Relaxed structures from a DFT study of interstitial Na in HfZrO4 (P21)

They can include metastable forms and reference structures, such as a clean host or a free molecule. Learned potentials proposed many of the starting structures, and made any amorphous part.

A periodic cell (Hf16NaO64Zr16, net moment 1 μB), relaxed in DD-RSH-CAM:
97
Lattice="-0.0046 0 10.5321 10.0993 0 5.2652 -0.0023 10.1551 5.266" pbc="T T T"
O 2.12 0.233 1.843
Zr 1.595 2.017 2.53
O 2.917 3.392 3.376
O 0.145 6.336 3.739
O 0.121 1.259 3.836
O 5.233 1.288 3.862
O 0.013 3.893 4.278
O 2.667 0.944 4.354
O 2.81 5.801 4.482
O 7.907 0.755 4.55
Hf 3.876 2.587 5.071
Hf 1.132 0.031 5.412
Hf 1.164 5.084 5.568
O 2.106 8.186 5.868
O 2.226 3.32 6.022
O 7.278 3.321 6.019
O 10.017 1.238 6.441
O 4.847 1.262 6.422
O 4.857 6.328 6.427
O 4.886 3.801 6.68
O 2.192 0.76 7.12
O 7.243 0.758 7.146
O 2.186 5.828 7.213
O 7.218 5.846 7.165
Zr 6.2 2.517 7.716
Zr 6.209 7.62 7.714
Zr 1.184 7.66 7.705
Zr 1.2 2.518 7.763
Zr 3.921 10.124 8.042
Zr 8.798 5.006 8.052
Zr 3.869 5.076 8.058
O 2.85 3.291 8.648
O 7.833 3.279 8.644
O 2.873 8.297 8.619
O 7.859 8.387 8.605
O 0.154 1.247 9.087
O 5.193 1.262 9.068
O 0.176 6.337 9.066
O 5.206 6.349 9.072
O 5.216 3.805 9.335
O 0.178 8.893 9.293
O 5.195 8.893 9.337
O 0.181 3.78 9.378
O 7.867 0.741 9.776
O 2.818 0.761 9.795
O 2.862 5.789 9.794
O 7.85 5.862 9.794
Hf 8.9 7.589 10.322
Hf 3.867 2.526 10.364
Hf 8.892 2.518 10.377
Hf 3.827 7.578 10.364
Hf 1.167 5.053 10.637
Hf 6.239 5.061 10.687
Hf 6.225 10.151 10.676
O 7.248 8.371 11.232
O 2.211 8.476 11.213
O 2.23 3.234 11.329
O 7.278 3.317 11.286
O 4.888 1.25 11.69
O 9.905 1.286 11.728
O 9.883 6.341 11.722
O 4.939 6.354 11.695
O 9.873 8.864 11.89
O 4.913 3.803 11.963
O 4.881 8.886 11.951
O 9.978 3.811 12.08
O 2.359 5.989 12.313
O 7.22 0.742 12.424
O 7.24 5.817 12.453
Zr 1.166 7.659 12.929
Zr 6.258 2.528 13.013
Zr 6.255 7.639 12.967
Zr 8.874 0.013 13.318
Zr 4 5.119 13.296
Zr 8.891 5.064 13.339
Zr 3.848 10.146 13.301
Zr 8.91 10.152 13.287
Na 1.324 4.673 13.429
O 7.912 3.269 13.921
O 2.823 8.401 13.867
O 7.914 8.367 13.867
O 5.237 6.37 14.357
O 0.126 8.854 14.52
O 5.266 3.834 14.594
O 5.203 8.884 14.569
O 7.906 5.839 15.089
Hf 3.836 7.579 15.591
Hf 8.93 7.617 15.604
Hf 8.963 2.537 15.703
Hf 1.14 10.057 15.856
Hf 6.215 10.122 15.923
Hf 6.247 5.074 15.964
O 7.247 8.359 16.495
O 10.006 6.387 16.92
O 9.911 3.878 17.24
O 4.861 8.86 17.178
O 9.903 8.917 17.176

A periodic cell (Hf16NaO64Zr16, charge -1), relaxed in DD-RSH-CAM:
97
Lattice="-0.0046 0 10.5321 10.0993 0 5.2652 -0.0023 10.1551 5.266" pbc="T T T"
O 1.981 0.036 1.947
Zr 1.733 1.96 2.541
O 2.883 3.442 3.436
O 0.127 6.344 3.706
O 0.156 1.278 3.871
O 5.276 1.288 3.876
O 2.714 0.915 4.401
O 2.816 5.811 4.49
O 7.927 0.742 4.559
Hf 3.89 2.576 5.065
Hf 1.135 0.048 5.415
Hf 6.228 0 5.401
Hf 1.18 5.084 5.562
O 2.08 8.139 5.825
O 2.23 3.312 6.034
O 7.242 3.297 6.001
O 4.849 1.26 6.433
O 4.852 6.326 6.428
O 10.025 1.264 6.455
O 4.879 3.802 6.689
O 7.25 0.757 7.148
O 2.187 0.754 7.157
O 2.181 5.816 7.228
O 7.202 5.848 7.167
Zr 6.19 2.511 7.721
Zr 6.188 7.636 7.713
Zr 1.206 7.702 7.682
Zr 1.203 2.532 7.773
Zr 8.951 0.04 8.014
Zr 3.892 10.152 7.982
Zr 8.77 5.006 8.064
Zr 3.863 5.067 8.072
O 7.83 3.271 8.641
O 2.906 8.236 8.607
O 7.862 8.384 8.589
O 2.858 3.271 8.672
O 0.178 6.354 9.045
O 0.167 1.257 9.102
O 5.186 1.255 9.063
O 5.209 6.343 9.071
O 0.187 8.908 9.28
O 5.216 8.895 9.328
O 0.195 3.79 9.359
O 5.214 3.801 9.355
O 10.069 3.932 9.563
O 7.892 0.753 9.769
O 2.873 5.779 9.814
O 7.827 5.867 9.797
O 2.827 0.728 9.881
Hf 3.846 7.599 10.343
Hf 8.893 7.59 10.309
Hf 3.86 2.51 10.418
Hf 8.901 2.528 10.388
Hf 1.155 5.078 10.624
Hf 6.222 5.062 10.694
O 7.228 8.351 11.215
O 2.217 8.472 11.2
O 7.281 3.332 11.291
O 2.199 3.229 11.365
O 4.981 1.234 11.652
O 9.914 1.303 11.746
O 9.888 6.342 11.7
O 4.926 6.36 11.702
O 4.879 8.897 11.947
O 9.819 8.86 11.859
O 4.896 3.798 11.979
O 9.98 3.814 12.08
O 2.333 5.972 12.332
O 7.253 0.743 12.42
O 7.238 5.825 12.456
Zr 1.167 7.665 12.923
Zr 6.254 2.521 13.015
Zr 6.263 7.652 12.961
Zr 8.887 0.023 13.324
Zr 3.975 5.135 13.308
Zr 8.898 5.073 13.325
Zr 3.853 10.147 13.305
Na 1.255 4.605 13.371
O 7.917 3.274 13.919
O 2.842 8.395 13.853
O 7.915 8.394 13.86
O 5.24 6.374 14.361
O 0.132 8.857 14.509
O 5.218 8.884 14.549
O 5.261 3.838 14.586
O 7.907 5.843 15.087
Hf 3.846 7.585 15.586
Hf 8.936 7.631 15.585
Hf 8.967 2.555 15.706
Hf 1.113 10.045 15.876
Hf 6.25 10.108 15.902
Hf 6.244 5.073 15.965
O 7.253 8.349 16.493
O 10.028 6.436 16.889
O 4.857 8.852 17.132
O 9.81 3.948 17.16
O 9.903 8.937 17.167

A periodic cell (Hf16NaO64Zr16, net moment 1 μB), relaxed in DD-RSH-CAM:
97
Lattice="-0.0046 0 10.5321 10.0993 0 5.2652 -0.0023 10.1551 5.266" pbc="T T T"
O 2.224 0.806 1.874
Zr 1.167 2.533 2.457
Zr 3.85 0.005 2.8
O 2.82 3.194 3.431
O 0.157 1.25 3.824
O 5.199 1.219 3.839
O 0.094 6.332 3.827
O 0.149 3.793 4.077
O 7.881 0.751 4.549
O 2.838 0.723 4.568
O 2.669 6.006 4.562
Hf 3.851 2.502 5.15
Hf 1.122 5.072 5.452
O 2.21 3.337 6.032
O 7.274 3.282 6.045
O 2.207 8.404 6.049
O 4.894 1.254 6.469
O 9.917 1.254 6.471
O 4.817 6.324 6.464
O 4.896 3.787 6.767
O 2.204 0.774 7.169
O 7.248 0.753 7.187
O 2.15 5.823 7.17
O 7.196 5.809 7.209
Zr 1.174 2.526 7.748
Zr 6.237 2.514 7.762
Zr 1.194 7.581 7.786
Zr 6.201 7.589 7.768
Zr 3.814 5.056 8.023
Zr 8.873 5.064 8.073
O 2.825 3.272 8.646
O 2.828 8.43 8.637
O 7.88 8.351 8.642
O 7.849 3.313 8.691
O 0.158 1.247 9.109
O 5.185 1.251 9.091
O 0.078 6.335 9.107
O 5.107 6.333 9.059
O 5.23 8.873 9.344
O 0.142 3.792 9.353
O 0.145 8.862 9.379
O 5.113 3.815 9.473
O 2.636 5.995 9.712
O 2.814 0.684 9.792
O 7.88 0.751 9.812
O 7.861 5.856 9.815
Hf 3.867 7.668 10.341
Hf 3.821 2.355 10.361
Hf 8.936 2.501 10.379
Hf 8.902 7.61 10.382
Hf 6.321 5.008 10.741
Hf 1.007 5.105 10.69
Hf 1.178 10.113 10.721
Hf 6.234 10.14 10.709
Na 3.63 4.9 11.045
O 2.2 3.299 11.233
O 7.313 3.286 11.304
O 2.222 8.387 11.296
O 7.27 8.399 11.292
O 4.966 6.4 11.629
O 4.892 1.226 11.721
O 9.93 1.244 11.725
O 9.896 6.341 11.732
O 9.922 3.789 11.979
O 4.875 8.886 11.961
O 9.944 8.871 12.012
O 4.963 3.776 12.101
O 7.257 0.704 12.443
O 2.152 5.774 12.424
O 7.244 5.821 12.469
Zr 1.225 7.535 13.028
Zr 6.195 7.585 12.999
Zr 6.242 2.495 13.052
Zr 8.878 5.039 13.341
Zr 3.848 10.125 13.3
Zr 8.898 10.123 13.341
Zr 3.846 4.947 13.652
O 7.915 3.259 13.913
O 2.846 8.375 13.896
O 7.863 8.356 13.914
O 5.225 6.333 14.443
O 5.204 8.879 14.607
O 5.328 3.671 14.683
O 0.148 8.866 14.653
O 7.866 5.8 15.107
Hf 8.888 2.503 15.639
Hf 8.867 7.601 15.637
Hf 3.842 7.638 15.66
Hf 6.201 5.05 16.002
Hf 1.139 10.116 15.993
Hf 6.241 10.108 15.98
O 7.227 8.348 16.544
O 9.849 6.341 17.002
O 9.901 3.805 17.232
O 4.87 8.867 17.251
O 9.946 8.853 17.272
Zr 8.916 10.113 18.601

A periodic cell (Hf16NaO64Zr16, charge +1), relaxed in HSE06:
97
Lattice="-0.0046 0 10.5321 10.0993 0 5.2652 -0.0023 10.1551 5.266" pbc="T T T"
O 2.201 0.732 1.869
Zr 1.168 2.542 2.252
Zr 3.863 0.019 2.798
O 2.854 3.2 3.371
O 0.07 1.304 3.622
O 5.254 1.269 3.838
O 0.173 6.333 3.868
O 0.179 3.818 4.072
O 7.909 0.717 4.5
O 2.839 5.85 4.514
O 2.867 0.731 4.592
Na 1.407 2.284 4.855
Hf 4.048 2.573 5.111
Hf 1.183 5.133 5.456
O 7.257 3.257 5.93
O 2.213 8.35 5.981
O 2.421 3.47 6.097
O 9.966 1.26 6.318
O 4.88 6.334 6.446
O 4.903 1.262 6.46
O 4.962 3.807 6.675
O 7.257 0.738 7.134
O 2.219 0.704 7.168
O 7.256 5.811 7.156
O 2.191 5.887 7.182
Zr 6.262 2.528 7.721
Zr 1.184 7.643 7.733
Zr 6.235 7.607 7.719
Zr 1.215 2.522 7.765
Zr 3.847 5.042 8.014
Zr 8.936 5.075 8.058
O 2.901 3.25 8.616
O 7.92 3.287 8.584
O 7.924 8.347 8.597
O 2.826 8.414 8.67
O 0.167 1.242 9.008
O 5.245 1.26 9.1
O 0.192 6.34 9.103
O 5.216 6.333 9.079
O 0.209 3.793 9.298
O 5.251 3.804 9.309
O 0.16 8.876 9.331
O 5.252 8.875 9.299
O 7.867 0.73 9.768
O 2.865 0.751 9.788
O 2.865 5.811 9.785
O 7.888 5.833 9.79
Hf 3.915 2.527 10.34
Hf 8.822 2.481 10.31
Hf 3.928 7.577 10.327
Hf 8.912 7.613 10.35
Hf 1.172 5.097 10.658
Hf 6.223 5.077 10.678
Hf 1.276 9.899 10.735
Hf 6.248 10.13 10.678
O 2.215 3.294 11.177
O 7.232 3.29 11.215
O 7.252 8.354 11.239
O 2.229 8.219 11.288
O 10.047 1.251 11.559
O 4.885 1.256 11.729
O 4.861 6.325 11.722
O 9.902 6.35 11.738
O 4.865 3.789 11.935
O 9.997 3.78 11.934
O 4.877 8.869 11.928
O 9.934 8.88 11.931
O 7.286 0.768 12.385
O 7.234 5.786 12.432
O 2.154 5.729 12.455
Zr 6.241 2.535 12.969
Zr 6.229 7.591 12.992
Zr 1.198 7.553 13.057
Zr 3.848 5.042 13.322
Zr 8.942 5.066 13.288
Zr 3.894 10.146 13.319
Zr 8.904 10.127 13.265
O 7.94 3.26 13.82
O 7.913 8.314 13.868
O 2.868 8.358 13.885
O 5.222 6.329 14.363
O 5.275 3.819 14.562
O 0.182 8.862 14.586
O 5.243 8.87 14.585
O 7.928 5.802 15.055
Hf 8.909 2.521 15.56
Hf 3.883 7.601 15.618
Hf 8.909 7.584 15.614
Hf 1.208 10.113 15.908
Hf 6.262 5.084 15.957
Hf 6.212 10.134 15.954
O 7.261 8.366 16.51
O 9.919 6.338 17.001
O 9.887 3.809 17.147
O 9.967 8.839 17.24
O 4.866 8.877 17.218
Zr 8.918 10.129 18.545
